Relaxed structures from a DFT study of the reaction Si-O + NH3 → Si-NH2 + H-O of one molecule with one Si-O bond in organosilicate glass (SiCOH) with one methyl group to three Si (modelled as Si30C10O55H30)

They can include metastable forms, forms that only their symmetry keeps from distorting, and reference structures, such as a clean host or a free molecule. Many lattices were held, and may come from another functional. Learned potentials proposed many of the starting structures, and made any amorphous part.

A cell of the film with the gas or its products, at a minimum along the reaction's path (10 C, 33 H, 1 N, 55 O and 30 Si atoms), relaxed in r2SCAN+rVV10:
129
Lattice="11.9381 -0.1924 -0.2767 -0.1928 12.2302 -0.2485 -0.2786 -0.251 11.684" pbc="T T T"
O 2.341 8.546 -0.093
C 9.085 9.538 -0.149
H 11.401 1.044 0.045
H 1.153 1.61 -0.018
O 5.452 3.379 -0.001
O 0.994 10.764 0.034
Si 7.407 10.18 0.227
H 3.327 0.358 0.322
O 10.008 5.509 0.402
O 2.87 3.678 0.539
Si 4.135 2.666 0.646
O 0.441 4.529 0.627
O 4.696 7.286 0.671
C 0.464 1.264 0.755
O 7.51 4.783 0.847
H 9.628 9.468 0.799
O 2.406 6.297 0.865
O 6.632 9.075 1.121
O 7.548 11.571 1.087
Si 0.699 11.851 1.188
Si 1.919 4.825 1.274
H 0.453 2.015 1.549
H 9.614 2.524 1.455
Si 8.983 4.911 1.522
Si 5.569 8.043 1.761
O 11.401 11.063 1.786
H 11.48 7.841 1.989
O 4.344 2.479 2.246
C 9.597 3.319 2.209
H 1.203 8.633 2.239
O 1.967 11.987 2.248
O 6.752 1.489 2.538
O 5.326 11.417 2.539
Si 6.981 -0.109 2.634
H 10.616 3.436 2.592
O 6.382 6.935 2.607
O 8.871 6.033 2.686
C 0.293 8.583 2.849
O 4.643 8.868 2.813
H 8.96 2.975 3.03
C 1.906 4.587 3.098
Si 11.609 10.056 3.051
Si 5.598 2.383 3.235
H 1.659 3.56 3.388
O 6.232 3.841 3.538
H 2.901 4.821 3.494
Si 7.695 6.77 3.507
H 1.195 5.268 3.578
Si 4.783 10.277 3.574
H 0.535 7.999 3.744
O 10.153 9.981 3.727
O 7.638 11.823 3.73
Si 2.106 11.695 3.847
O 8.243 8.195 3.986
O 3.342 10.698 4.132
H 10.778 5.463 4.325
O 0.732 10.997 4.341
O 5.072 1.755 4.637
O 7.304 5.887 4.812
Si 9.293 9.131 4.767
O 5.853 10.216 4.806
O 2.591 0.824 4.946
Si 6.501 4.507 4.988
Si 7.187 11.104 5.108
C 10.634 5.401 5.407
H 9.592 5.128 5.593
O 8.408 10.184 5.617
Si 3.851 1.507 5.685
O 5.058 4.815 5.675
O 10.284 8.265 5.684
O 7.432 3.444 5.818
H 11.27 4.593 5.789
Si 11.086 6.975 6.228
O 3.363 2.915 6.333
O 0.781 7.4 6.305
O 7.067 -0.018 6.48
O 2.542 5.393 6.588
Si 3.838 4.42 6.665
O 4.47 0.562 6.853
Si 1.983 6.797 7.214
Si 7.453 3.236 7.426
O 3.265 7.755 7.41
H 7.575 9.158 7.416
Si 5.959 0.564 7.506
O 6.339 2.115 7.816
O 10.761 6.918 7.83
O 7.068 4.717 7.969
O 8.85 2.827 8.123
O 4.447 4.562 8.18
O 5.627 6.916 8.312
H 8.599 10.278 8.318
O 4.95 9.459 8.433
C 7.74 9.608 8.393
H 2.183 9.711 8.409
Si 4.387 7.964 8.59
O 5.829 11.894 8.592
Si 5.795 5.365 8.694
O 1.292 6.567 8.682
Si 6.177 10.346 9.018
H 8.008 8.791 9.069
H 1.366 11.119 9.075
Si -0.136 7.057 9.339
C 2.034 10.286 9.325
H 8.374 0.212 9.46
H 3.355 5.377 9.462
H 2.996 10.711 9.617
H 10.127 0.36 9.659
Si 8.964 2.529 9.745
C 9.16 0.728 10.017
O 3.794 7.669 10.024
O 11.397 5.723 10.111
O -0.019 8.497 10.054
O 10.225 3.366 10.328
H 1.958 5.15 10.261
O 5.953 5.138 10.281
O 7.56 3.02 10.431
N 2.942 5.389 10.391
H 3.199 0.964 10.455
O 6.19 10.309 10.639
Si 1.234 9.363 10.702
H 3.348 4.612 10.919
H 9.393 9.931 10.874
H 9.043 0.458 11.072
Si 10.87 4.609 11.144
H 8.772 8.284 11.099
Si 6.491 3.935 11.24
H 4.637 0.377 11.29
C 3.648 0.825 11.444
Si 3.063 6.992 11.436

A cell of the film after the reaction (10 C, 33 H, 1 N, 55 O and 30 Si atoms), relaxed in r2SCAN+rVV10:
129
Lattice="11.9381 -0.1924 -0.2767 -0.1928 12.2302 -0.2485 -0.2786 -0.251 11.684" pbc="T T T"
H 9.395 9.628 -0.218
O 5.374 3.689 -0.136
H 1.492 1.374 -0.023
C 8.523 9.003 -0.006
H 3.631 0.392 0.172
O 10.077 5.561 0.242
O 2.511 8.266 0.177
Si 6.97 9.972 0.178
C 0.573 0.918 0.349
O 2.76 3.536 0.337
O 1.135 10.425 0.367
Si 4.177 2.751 0.459
O 0.234 4.151 0.453
Si 3.057 6.781 0.468
O 7.522 4.983 0.691
H -0.009 1.7 0.842
H 8.726 8.483 0.939
O 5.837 9.056 0.889
O 7.265 11.29 1.11
Si 1.642 4.311 1.249
Si 0.703 11.731 1.206
H 9.481 2.603 1.275
O 1.975 5.909 1.302
O 4.42 6.844 1.334
Si 9.008 5.025 1.355
O 11.309 11.109 1.774
C 9.49 3.387 2.04
Si 5.33 7.995 1.98
O 4.356 2.564 2.064
H 11.318 7.937 2.051
O 1.868 12.072 2.327
H 1.044 8.712 2.414
Si 6.591 11.946 2.405
O 6.62 1.315 2.489
H 10.494 3.417 2.473
O 8.95 6.144 2.526
O 6.583 7.281 2.671
O 5.109 11.317 2.651
H 8.788 3.078 2.821
H 1.341 2.591 3.004
C 1.517 3.67 2.963
C 0.097 8.665 2.962
Si 5.53 2.331 3.121
O 4.448 8.776 3.096
Si 11.437 10.165 3.104
O 6.274 3.74 3.403
H 2.449 3.874 3.5
H 0.712 4.179 3.505
Si 7.85 6.797 3.507
O 7.478 11.658 3.728
Si 4.573 10.241 3.752
O 9.997 10.152 3.824
H 0.284 8.071 3.861
Si 1.953 11.768 3.928
O 8.53 8.03 4.238
H 10.771 5.872 4.274
O 3.136 10.719 4.268
O 0.551 11.118 4.388
O 4.906 1.783 4.516
O 7.389 5.756 4.649
Si 6.55 4.41 4.846
Si 9.322 9.222 4.943
O 2.441 0.909 4.99
O 5.667 10.204 4.956
Si 7.037 11.054 5.164
C 10.682 5.745 5.356
O 5.127 4.76 5.545
Si 3.749 1.582 5.646
H 9.645 5.489 5.589
O 7.454 3.334 5.684
H 11.31 4.896 5.65
O 8.231 10.125 5.723
O 10.459 8.606 5.909
O 3.331 3.007 6.294
Si 11.235 7.227 6.284
O 0.924 7.606 6.32
O 6.966 0.03 6.447
O 2.674 5.557 6.397
Si 3.892 4.498 6.569
O 4.364 0.592 6.782
Si 2.166 6.93 7.121
Si 7.401 3.174 7.295
O 3.443 7.913 7.254
Si 5.844 0.634 7.45
O 6.156 2.207 7.68
O 7.136 4.68 7.818
O 5.842 6.941 7.915
O 10.978 6.997 7.884
H 8.557 10.925 7.88
O 8.71 2.586 8.025
O 5.408 9.547 7.995
O 4.486 4.681 8.077
Si 4.735 8.106 8.244
H 8.267 9.226 8.23
Si 5.882 5.437 8.49
O 1.54 6.59 8.601
C 8.12 10.244 8.608
O 5.96 -0.187 8.83
H 2.532 9.702 8.795
Si 6.323 10.533 8.918
Si 0.129 7.011 9.337
H 8.68 10.338 9.539
H 1.873 11.108 9.626
H 9.832 0.297 9.68
Si 8.856 2.551 9.665
O 4.333 7.978 9.785
C 2.435 10.177 9.771
O 10.085 3.541 9.999
H 2.518 5.591 9.983
O 6.086 5.347 10.09
H 3.979 7.082 10.107
H 3.432 10.427 10.138
H 8.143 0.331 10.218
O 0.289 8.385 10.16
C 9.103 0.849 10.275
H 3.537 0.93 10.273
O 7.465 3.096 10.335
O -0.263 5.825 10.347
O 6.045 10.303 10.495
N 3.227 5.788 10.682
H 3.84 4.987 10.781
H 8.163 7.987 10.899
Si 10.867 4.564 10.962
Si 1.487 9.159 10.97
Si 6.481 4.133 11.096
H -0.275 0.321 11.167
H 4.958 0.516 11.226
H 9.418 0.829 11.322
C 3.928 0.883 11.294

A cell of the film after the gas was taken out (10 C, 30 H, 55 O and 30 Si atoms), relaxed in r2SCAN+rVV10:
125
Lattice="11.9381 -0.1924 -0.2767 -0.1928 12.2302 -0.2485 -0.2786 -0.251 11.684" pbc="T T T"
Si 3.545 7.689 -0.21
C 9.107 9.742 -0.228
O 2.997 9.21 -0.099
O 5.798 3.124 0.014
O 1.268 11.152 -0.014
O 3.349 4.171 0.067
O 0.762 4.589 0.113
H 0.151 1.59 0.216
O 2.389 6.634 0.173
Si 7.408 10.245 0.235
Si 4.235 2.838 0.329
Si 2.185 5.107 0.706
O 10.314 5.108 0.688
H 9.742 9.757 0.66
O 7.713 4.738 0.822
O 4.806 7.439 0.75
O 7.396 11.673 1.038
C 0.578 1.452 1.212
O 6.782 9.138 1.25
H 1.462 2.09 1.289
Si 0.838 11.942 1.329
H 11.696 7.741 1.569
H 11.793 1.62 1.672
H 9.417 2.227 1.673
Si 9.096 4.674 1.673
O 11.536 10.916 1.71
O 4.127 2.512 1.937
Si 5.757 8.066 1.873
H 1.398 8.489 2.231
C 9.411 3.026 2.423
O 6.465 1.473 2.541
C 2.193 5.051 2.546
O 6.582 6.868 2.545
O 2.034 11.921 2.459
Si 6.838 -0.087 2.629
C 0.38 8.388 2.626
O 5.258 11.319 2.607
H 10.38 3.024 2.935
H 2.048 4.028 2.91
H 3.148 5.415 2.943
O 8.954 5.783 2.865
Si 11.643 9.812 2.906
H 1.396 5.677 2.956
O 4.824 8.752 3.008
Si 5.231 2.357 3.098
H 8.641 2.777 3.159
O 5.854 3.788 3.537
H 0.424 7.704 3.481
O 10.131 9.646 3.453
Si 7.745 6.561 3.609
Si 4.821 10.202 3.706
O 7.586 11.896 3.682
Si 2.065 11.462 4.022
O 8.299 7.923 4.251
O 3.352 10.511 4.271
O 0.693 10.656 4.329
O 4.584 1.691 4.424
Si 9.367 9.029 4.723
O 7.1 5.692 4.815
O 5.93 10.24 4.9
Si 6.237 4.35 5.006
Si 7.284 11.133 5.079
H 10.17 5.279 5.159
O 2.397 0.512 5.265
O 8.548 10.214 5.456
Si 3.704 1.337 5.737
O 10.453 8.398 5.719
O 7.168 3.236 5.778
O 4.854 4.655 5.807
C 10.113 5.577 6.211
O 0.683 7.143 6.443
O 7.231 -0.044 6.522
O 3.266 2.682 6.524
H 9.058 5.684 6.481
Si 11.025 7.133 6.544
O 4.599 0.413 6.723
H 10.527 4.76 6.814
O 2.377 5.126 6.829
Si 3.705 4.2 6.87
H 7.395 9.065 7.27
Si 7.372 3.099 7.389
Si 1.851 6.554 7.401
O 3.143 7.541 7.449
Si 6.02 0.424 7.497
O 6.35 1.951 7.934
O 8.852 2.774 7.963
O 6.967 4.559 7.951
O 10.921 7.535 8.125
H 8.469 10.075 8.246
O 5.575 6.717 8.268
C 7.604 9.408 8.287
H 2.163 9.713 8.323
O 4.364 4.35 8.355
Si 4.322 7.713 8.549
O 5.771 11.674 8.524
O 4.811 9.237 8.56
Si 5.717 5.178 8.756
H 1.153 11.078 8.796
O 1.19 6.449 8.895
H 7.887 8.521 8.863
Si 6.086 10.146 9.014
C 1.995 10.45 9.113
H 2.881 11.085 9.171
H 10.41 0.474 9.424
H 8.663 0.195 9.528
Si 9.129 2.574 9.581
Si -0.052 7.251 9.616
C 9.489 0.804 9.914
H 3.669 1.411 9.921
O 3.737 7.208 9.957
O 10.338 3.545 10.057
O 6.039 5.043 10.33
O 11.071 6.07 10.311
O 7.774 3.012 10.368
O 0.403 8.55 10.46
O 6.144 10.16 10.636
Si 1.531 9.704 10.729
H 9.287 10.155 10.718
H 9.572 0.607 10.988
H 2.36 0.961 11.022
C 3.428 1.179 10.965
H 8.836 8.474 11.049
Si 10.962 4.649 11.066
H 3.982 0.274 11.242
Si 6.695 3.854 11.229

A cell of the film with the gas or its products, at a minimum along the reaction's path (10 C, 33 H, 1 N, 55 O and 30 Si atoms), relaxed in r2SCAN+rVV10:
129
Lattice="11.9512 -0.0943 0.067 -0.0942 12.1278 0.0674 0.0664 0.0679 11.9111" pbc="T T T"
Si 2.829 2.31 0.215
O 2.577 5.783 0.157
Si 9.644 11.563 0.238
O 3.076 10.661 0.342
O 8.808 3.402 0.64
C 7.991 10.841 0.576
Si 8.369 4.965 0.727
O 3.568 1.038 0.89
O 9.724 5.898 0.885
H 8.069 9.807 0.929
O 1.875 2.966 1.321
O 0.321 6.784 1.284
H 7.448 11.42 1.329
O 11.571 4.193 1.509
O 10.663 11.388 1.507
Si 2.874 11.75 1.519
Si 11.066 5.693 1.786
O 1.28 11.938 1.762
H 6.299 4.712 1.992
O 11.589 1.688 2.058
Si 0.5 3.132 2.113
C 7.243 5.246 2.145
H 7.014 6.312 2.244
Si 11.854 0.112 2.263
H 4.763 11.051 2.938
H 9.626 8.448 3.045
H 4.315 2.669 3.129
H 7.692 4.902 3.083
C 3.679 11.145 3.053
H 5.252 1.172 3.23
H 11.388 8.454 3.226
O 10.64 5.875 3.33
H 3.28 10.146 3.266
H 10.493 9.958 3.357
H 8.673 10.987 3.366
H 6.041 2.723 3.517
O 0.871 3.484 3.635
C 10.459 8.899 3.596
C 5.115 2.157 3.676
H 8.11 0.377 3.932
H 3.465 11.778 3.918
O 11.637 11.957 3.914
H 5.618 5.932 4.066
H 7.071 11.012 4.116
C 8.086 11.425 4.175
O 2.808 4.887 4.704
H 4.711 7.255 4.8
Si 10.666 5.657 4.939
Si 1.333 4.277 4.961
C 5.227 6.313 5.012
O 10.821 2.007 5.125
Si 11.436 0.509 5.282
O 9.722 4.395 5.343
O 0.249 5.431 5.294
Si 10.292 8.619 5.402
Si 4.785 2.133 5.484
Si 4.067 5.095 5.737
H 6.077 6.519 5.67
O 10.116 7.003 5.651
Si 8.786 11.071 5.848
O 3.347 1.459 5.879
O 8.359 2.193 5.971
Si 9.809 2.916 6.011
O 4.806 3.67 6.017
O 9.007 9.452 6.034
O 0.854 0.668 6.068
O 11.64 9.162 6.147
O 10.251 11.735 6.102
O 1.415 3.249 6.207
O 5.914 1.268 6.261
H 4.732 8.781 6.547
Si 1.928 1.761 6.589
Si 7.402 1.235 6.882
O 7.808 11.806 6.937
O 3.457 5.586 7.138
H 4.552 10.449 7.107
C 4.652 9.409 7.439
O 10.349 2.999 7.528
Si 0.228 9.208 7.601
O 1.842 9.291 7.619
H 5.587 9.324 7.998
O 2.054 1.67 8.198
H 7.587 6.285 8.229
H 5.841 6.581 8.199
O 1.075 5.835 8.289
O 11.623 7.761 8.304
O 7.427 1.829 8.368
Si 2.651 5.911 8.486
Si 3.199 8.946 8.458
O 11.577 10.338 8.555
C 6.724 6.564 8.845
O 3.153 7.393 8.936
Si 10.709 3.586 8.991
O 10.672 5.192 8.98
H 5.174 0.327 9.086
H 4.169 1.773 9.174
Si 11.736 6.423 9.228
H 6.874 7.582 9.222
O 0.219 3.167 9.393
Si 1.127 1.846 9.519
O 0.135 0.584 9.644
C 5.001 1.251 9.649
O 6.306 3.873 9.628
O 3.135 4.877 9.645
H 9.324 7.286 9.593
Si 6.528 2.258 9.659
O 3.231 9.778 9.856
O 9.614 3.062 10.048
Si 11.705 11.052 9.99
Si 6.485 5.375 10.224
N 10.141 7.315 10.203
H 10.324 8.299 10.41
O 0.562 6.609 10.61
H 4.708 0.958 10.659
O 2.053 1.91 10.831
O 0.905 10.469 10.825
O 10.325 10.882 10.83
O 7.43 1.926 10.978
Si 3.71 5.032 11.149
O 5.161 5.75 11.118
H 9.89 6.85 11.078
O 7.77 5.478 11.225
Si 2.337 9.829 11.198
Si 8.938 2.389 11.344
H 7.461 10.914 11.57
O 3.952 3.534 11.737
O 9.761 1.097 11.809
Si 1.421 6.918 11.922
O 2.072 8.39 11.877

A cell of the film with the gas or its products, at a minimum along the reaction's path (10 C, 33 H, 1 N, 55 O and 30 Si atoms), relaxed in r2SCAN+rVV10:
129
Lattice="11.9512 -0.0943 0.067 -0.0942 12.1278 0.0674 0.0664 0.0679 11.9111" pbc="T T T"
O 2.653 5.763 0.137
Si 2.82 2.266 0.235
Si 9.603 11.654 0.323
O 3.043 10.533 0.45
C 7.909 11.021 0.601
O 8.841 3.482 0.689
Si 8.428 5.061 0.673
O 3.537 0.959 0.869
O 9.801 5.943 0.853
H 7.918 9.965 0.885
O 0.396 6.751 1.289
O 1.908 2.92 1.381
H 7.389 11.604 1.367
O 11.619 4.182 1.507
Si 2.815 11.7 1.548
O 10.568 11.432 1.632
O 1.214 11.92 1.713
Si 11.107 5.686 1.769
H 6.329 4.857 1.893
C 7.256 5.423 2.034
H 7.004 6.488 2.054
O 11.593 1.7 2.15
Si 0.525 3.131 2.156
Si 11.834 0.117 2.318
H 7.687 5.149 3.003
H 4.403 2.431 3.082
H 9.798 8.505 3.084
H 4.623 10.979 3.06
C 3.546 11.15 3.138
H 5.395 0.983 3.304
O 10.69 5.857 3.323
H 11.533 8.402 3.42
H 3.077 10.192 3.396
H 8.712 10.88 3.381
H 6.111 2.582 3.516
H 10.703 9.945 3.566
C 5.205 1.987 3.683
O 0.893 3.514 3.673
C 10.598 8.877 3.734
H 8.195 0.303 3.912
H 5.562 5.908 3.872
H 3.35 11.844 3.959
O 11.726 11.943 3.971
H 7.106 10.973 4.114
C 8.133 11.352 4.176
H 4.797 7.239 4.739
O 2.77 4.964 4.798
Si 10.624 5.591 4.92
C 5.282 6.266 4.864
Si 1.322 4.283 5.021
O 10.835 1.944 5.195
Si 11.466 0.454 5.344
O 9.686 4.306 5.257
O 0.184 5.381 5.374
H 6.2 6.407 5.444
Si 4.816 2.065 5.478
Si 10.257 8.512 5.5
Si 4.145 5.088 5.678
O 10.004 6.896 5.653
O 3.359 1.429 5.874
O 4.824 3.631 5.906
Si 8.801 11.003 5.861
O 8.352 2.13 5.984
Si 9.787 2.874 6.012
O 8.974 9.382 6.071
O 10.287 11.632 6.115
O 0.869 0.636 6.153
O 1.442 3.226 6.241
O 5.908 1.243 6.351
O 11.558 8.912 6.393
H 4.525 8.889 6.451
Si 1.96 1.738 6.619
Si 7.416 1.175 6.92
O 7.821 11.749 6.937
O 3.741 5.616 7.148
H 4.372 10.541 7.069
C 4.524 9.496 7.361
O 10.293 3.053 7.534
Si 0.127 9.094 7.842
O 1.74 9.157 7.816
H 5.513 9.414 7.823
H 5.906 6.568 8.12
O 2.12 1.664 8.228
O 1.316 5.881 8.154
H 7.667 6.426 8.279
O 7.496 1.743 8.416
Si 2.902 5.923 8.465
Si 3.202 8.958 8.509
O 11.55 7.711 8.736
O 11.474 10.292 8.666
C 6.736 6.603 8.83
Si 10.718 3.594 8.992
O 10.789 5.214 8.967
O 3.324 7.398 8.979
H 5.202 0.329 9.138
Si 0.069 6.33 9.095
H 4.209 1.781 9.258
O 0.248 3.17 9.324
H 6.785 7.608 9.264
Si 1.137 1.838 9.51
O 6.365 3.868 9.541
O 0.123 0.593 9.589
O 3.23 4.854 9.634
C 5.054 1.255 9.705
Si 6.587 2.256 9.673
O 3.267 9.81 9.892
H 9.147 8.888 10
O 9.656 3.123 10.091
Si 11.675 11.082 10.058
Si 6.549 5.364 10.169
H 8.977 7.336 10.494
O 0.552 6.346 10.639
H 4.796 0.966 10.726
N 8.984 8.302 10.817
O 0.936 10.548 10.845
O 2.007 1.917 10.858
O 10.335 10.981 10.945
O 7.473 1.998 11.017
O 7.863 5.44 11.124
O 5.246 5.669 11.13
Si 3.787 4.981 11.157
Si 2.325 9.816 11.203
Si 8.974 2.466 11.401
H 9.824 8.394 11.387
H 7.405 11.164 11.581
O 3.958 3.476 11.744
O 1.993 8.324 11.709
O 9.812 1.191 11.881
Si 1.444 6.831 11.897

A cell of the film with the gas or its products, at a minimum along the reaction's path (10 C, 33 H, 1 N, 55 O and 30 Si atoms), relaxed in r2SCAN+rVV10:
129
Lattice="11.9512 -0.0943 0.067 -0.0942 12.1278 0.0674 0.0664 0.0679 11.9111" pbc="T T T"
Si 2.758 2.756 0.037
O 9.01 0.741 0.192
Si 9.535 11.369 0.248
Si 1.427 7.166 0.41
Si 8.596 4.795 0.539
O 2.767 6.247 0.459
O 1.897 8.715 0.523
C 8.247 10.11 0.595
O 3.357 1.404 0.697
H 8.687 9.113 0.7
O 9.807 5.891 0.847
O 1.597 3.379 0.955
Si 2.905 12.004 1.218
O 10.713 11.338 1.376
H 7.691 10.341 1.508
O 0.338 6.771 1.563
O 1.334 11.912 1.596
H 6.654 3.978 1.741
O 11.666 1.667 1.837
O 11.34 4.217 2.021
C 7.54 4.559 2.022
Si 10.976 5.774 1.975
Si 11.907 0.09 2.08
Si 0.469 3.149 2.066
H 7.204 5.519 2.427
H 4.988 11.437 2.423
C 3.913 11.358 2.608
H 3.668 10.293 2.703
H 8.068 4.017 2.815
H 5.348 1.343 3.188
H 4.093 2.596 3.165
H 9.613 8.513 3.327
O 10.366 6.114 3.438
H 11.373 8.625 3.434
O 1.17 3.228 3.52
H 5.762 3.011 3.568
H 3.676 11.84 3.56
C 4.99 2.244 3.685
H 10.399 10.069 3.657
H 8.042 10.316 3.671
O 11.704 11.944 3.725
C 10.436 9 3.857
H 7.662 12.024 3.969
C 7.672 11.022 4.415
H 5.511 6.166 4.567
H 6.634 10.759 4.652
O 10.733 1.983 4.781
Si 1.38 4.155 4.835
O 2.866 4.793 4.757
Si 11.366 0.497 5.048
O 0.284 5.341 4.982
Si 10.668 5.685 4.984
O 9.789 4.387 5.435
Si 4.711 2.055 5.492
C 5.097 6.324 5.569
H 4.56 7.277 5.566
O 8.265 2.196 5.724
Si 10.358 8.652 5.66
Si 9.773 2.802 5.815
O 10.145 11.708 5.782
O 0.733 0.629 5.91
O 3.265 1.386 5.871
O 10.318 7.005 5.883
Si 3.966 4.937 5.967
Si 8.693 11.009 5.956
O 1.294 3.178 6.116
O 4.786 3.546 6.148
O 5.879 1.147 6.171
H 5.931 6.39 6.271
O 9.064 9.44 6.35
O 11.701 9.235 6.387
Si 1.8 1.686 6.498
Si 7.369 1.324 6.786
H 5.13 9.413 6.894
O 7.896 11.945 7.051
O 10.355 2.431 7.278
O 3.1 5.089 7.329
O 2.004 9.86 7.625
Si 0.395 9.714 7.74
H 4.682 10.94 7.657
C 4.812 9.868 7.839
O 1.855 1.577 8.104
O 3.179 7.53 8.12
O 7.323 2.171 8.155
H 7.606 6.524 8.235
H 5.946 7.124 8.41
Si 3.236 9.128 8.416
O 0.937 6.115 8.499
Si 2.567 6.07 8.467
O 11.711 10.954 8.481
H 5.621 9.735 8.562
H 4.157 1.904 8.788
Si 10.399 3.005 8.795
O 9.561 4.36 8.801
O 0.069 8.54 8.794
C 6.864 6.884 8.957
H 5.244 0.537 9.068
O 11.974 3.12 9.223
H 9.905 5.225 9.196
H 9.709 7.225 9.268
C 4.944 1.523 9.441
H 7.229 7.813 9.407
Si 1.113 2.058 9.458
Si 6.438 2.578 9.471
O 6.169 4.189 9.528
Si 0.054 7.088 9.461
O 9.75 1.928 9.825
N 10.355 6.613 9.761
O 3.082 5.529 9.889
O 3.035 9.248 10.03
Si 11.735 11.316 10.065
O 0.386 0.794 10.152
Si 6.541 5.61 10.24
H 4.53 1.366 10.436
O 2.234 2.583 10.474
H 10.077 6.56 10.741
O 10.269 11.117 10.706
O 7.31 2.22 10.8
O 0.811 10.443 10.781
O 0.741 7.044 10.913
Si 8.877 2.11 11.174
O 7.833 5.502 11.217
O 5.286 6.093 11.196
Si 3.792 5.499 11.333
Si 2.241 9.899 11.273
H 7.596 10.145 11.679
O 3.965 3.962 11.842
O 3.168 11.091 11.844
O 9.324 3.452 11.974

A cell of the film after the reaction (10 C, 33 H, 1 N, 55 O and 30 Si atoms), relaxed in r2SCAN+rVV10:
129
Lattice="11.9512 -0.0943 0.067 -0.0942 12.1278 0.0674 0.0664 0.0679 11.9111" pbc="T T T"
Si 2.835 2.631 0.138
O 3.209 10.812 0.144
O 9.005 0.737 0.245
O 9.078 3.393 0.156
Si 1.377 7.02 0.332
O 1.864 8.553 0.259
O 2.715 6.094 0.417
Si 9.538 11.368 0.352
O 3.521 1.238 0.599
Si 8.523 4.873 0.554
C 8.234 10.116 0.664
H 8.669 9.126 0.843
O 9.777 5.899 0.889
Si 2.932 11.931 1.284
O 1.919 3.128 1.356
H 7.596 10.375 1.511
O 10.684 11.369 1.519
O 1.327 11.991 1.526
O 0.335 6.826 1.574
H 6.49 4.195 1.712
O 11.549 4.237 1.653
O 11.648 1.696 1.926
Si 11.026 5.729 1.914
C 7.387 4.757 1.996
Si 11.933 0.121 2.141
Si 0.518 3.148 2.126
H 7.074 5.752 2.328
H 4.84 11.341 2.747
H 7.862 4.245 2.841
C 3.749 11.364 2.828
H 3.407 10.334 2.986
H 5.313 1.292 3.207
H 3.977 2.461 3.178
H 9.912 8.515 3.307
O 10.484 5.892 3.433
H 5.627 2.998 3.498
H 8.485 10.566 3.496
C 4.912 2.188 3.679
O 0.883 3.381 3.672
H 11.64 8.421 3.655
H 3.465 11.945 3.707
H 10.816 9.972 3.755
O 11.863 11.958 3.796
H 7.931 0.027 3.871
C 10.704 8.908 3.952
H 6.916 10.687 4.313
C 7.925 11.11 4.26
H 5.501 6.17 4.405
O 2.85 4.76 4.748
O 10.709 1.871 4.858
Si 1.334 4.232 4.961
Si 10.673 5.62 5.028
Si 11.446 0.447 5.131
O 0.31 5.464 5.219
C 5.104 6.352 5.41
H 4.543 7.291 5.386
Si 4.715 2.067 5.505
O 9.845 4.296 5.47
Si 10.337 8.555 5.717
O 8.254 2.183 5.769
Si 9.779 2.728 5.878
Si 4.017 4.957 5.889
O 10.142 6.919 5.855
Si 8.767 10.985 5.895
O 10.283 11.574 5.855
O 0.777 0.661 6.033
O 3.274 1.467 5.996
O 4.869 3.586 6.083
H 5.951 6.466 6.091
O 5.874 1.131 6.162
O 1.281 3.231 6.224
O 9.013 9.389 6.263
Si 1.809 1.754 6.623
H 5.009 9.481 6.63
O 11.592 8.965 6.67
Si 7.363 1.266 6.79
O 7.911 11.887 6.97
O 3.203 5.142 7.276
O 10.336 2.367 7.354
H 4.714 10.973 7.521
O 1.994 9.849 7.553
C 4.812 9.888 7.627
Si 0.421 9.629 7.881
O 1.845 1.686 8.234
O 7.311 2.031 8.205
H 7.533 6.545 8.178
O 3.235 7.559 8.158
Si 3.275 9.178 8.33
H 5.684 9.683 8.252
O 0.996 6.123 8.409
Si 2.629 6.083 8.425
H 5.854 7.078 8.373
H 4.791 0.94 8.606
O 11.687 10.864 8.572
Si 10.329 3.013 8.847
O 9.461 4.349 8.785
H 9.855 7.256 8.774
C 6.79 6.887 8.907
H 9.85 5.247 9.025
H 4.007 2.433 9.105
O 0.386 8.548 9.089
O 11.895 3.2 9.29
H 7.127 7.837 9.336
C 4.785 1.719 9.374
N 10.355 6.673 9.443
Si 0.098 7.005 9.438
Si 6.416 2.544 9.48
O 6.273 4.171 9.513
Si 1.014 2.123 9.554
O 3.099 5.466 9.835
O 9.674 1.979 9.904
O 3.159 9.438 9.93
O 0.211 0.851 10.114
Si 11.735 11.323 10.131
Si 6.55 5.616 10.211
H 4.517 1.242 10.319
H 9.888 6.735 10.348
O 2.027 2.584 10.704
O 7.219 2.121 10.837
O 0.958 10.629 10.829
O 10.318 11.046 10.847
O 0.581 6.682 10.937
Si 8.786 2.105 11.247
O 7.859 5.604 11.177
O 5.274 6.022 11.179
Si 2.319 9.882 11.227
Si 3.788 5.397 11.292
H 7.66 10.111 11.689
O 3.995 3.859 11.782
